Relaxed structures: TiOHCl

The amount of Te in TiOHCl was varied, by putting it in place of one Cl atom in cells of 32 and 16 atoms. In each cell the atoms and the lattice relaxed.

TiOHCl (Pmm2), spin-polarized, relaxed in PBEsol (VASP):
{"group": "Pmm2", "cell": {"a": 2.964, "b": 2.987, "c": 5.431}, "sites": [["Cl", "1c", 0.5, 0, 0.0102], ["H", "1a", 0, 0, 0.6805], ["O", "1a", 0, 0, 0.4973], ["Ti", "1d", 0.5, 0.5, 0.3481]]}

Te substituting for Cl in TiOHCl (Pmm2), 12.5% Te, spin-polarized, relaxed in PBEsol (VASP):
{"group": "Fmm2", "cell": {"a": 11.968, "b": 12.184, "c": 10.857}, "sites": [["Cl", "4a", 0, 0, 0.5878], ["Cl", "8b", 0.25, 0.25, 0.1267], ["Cl", "8c", 0, 0.2374, 0.6254], ["Cl", "8d", 0.2369, 0, 0.5983], ["H", "8c", 0, 0.1288, 0.7867], ["H", "8c", 0, 0.1466, 0.2942], ["H", "16e", 0.2485, 0.1353, 0.2851], ["O", "8c", 0, 0.1213, 0.8782], ["O", "8c", 0, 0.1481, 0.3873], ["O", "16e", 0.247, 0.127, 0.3763], ["Te", "4a", 0, 0, 0.1632], ["Ti", "8d", 0.1176, 0, 0.4192], ["Ti", "8d", 0.1215, 0, 0.9512], ["Ti", "16e", 0.1255, 0.2427, 0.9562]]}

Te substituting for Cl in TiOHCl (Pmm2), 25% Te, spin-polarized, relaxed in PBEsol (VASP):
16
Lattice="0 5.9945 0 0 -2.9972 -5.526 -6.1537 2.9972 0" pbc="T T T"
Cl -1.391 0 -5.455
Cl -1.686 2.997 -5.455
Cl -4.615 2.997 -5.188
Ti -1.538 1.499 -3.619
Ti -1.538 4.496 -3.619
Ti -4.615 1.459 -3.454
Ti -4.615 4.536 -3.454
O -0.131 0 -2.858
O -2.946 2.997 -2.858
O -3.068 0 -2.77
O -0.009 2.997 -2.77
H -0.029 0 -1.847
H -3.048 2.997 -1.847
H -0.094 2.997 -1.777
H -2.983 5.994 -1.777
Te -4.615 2.997 -0.191
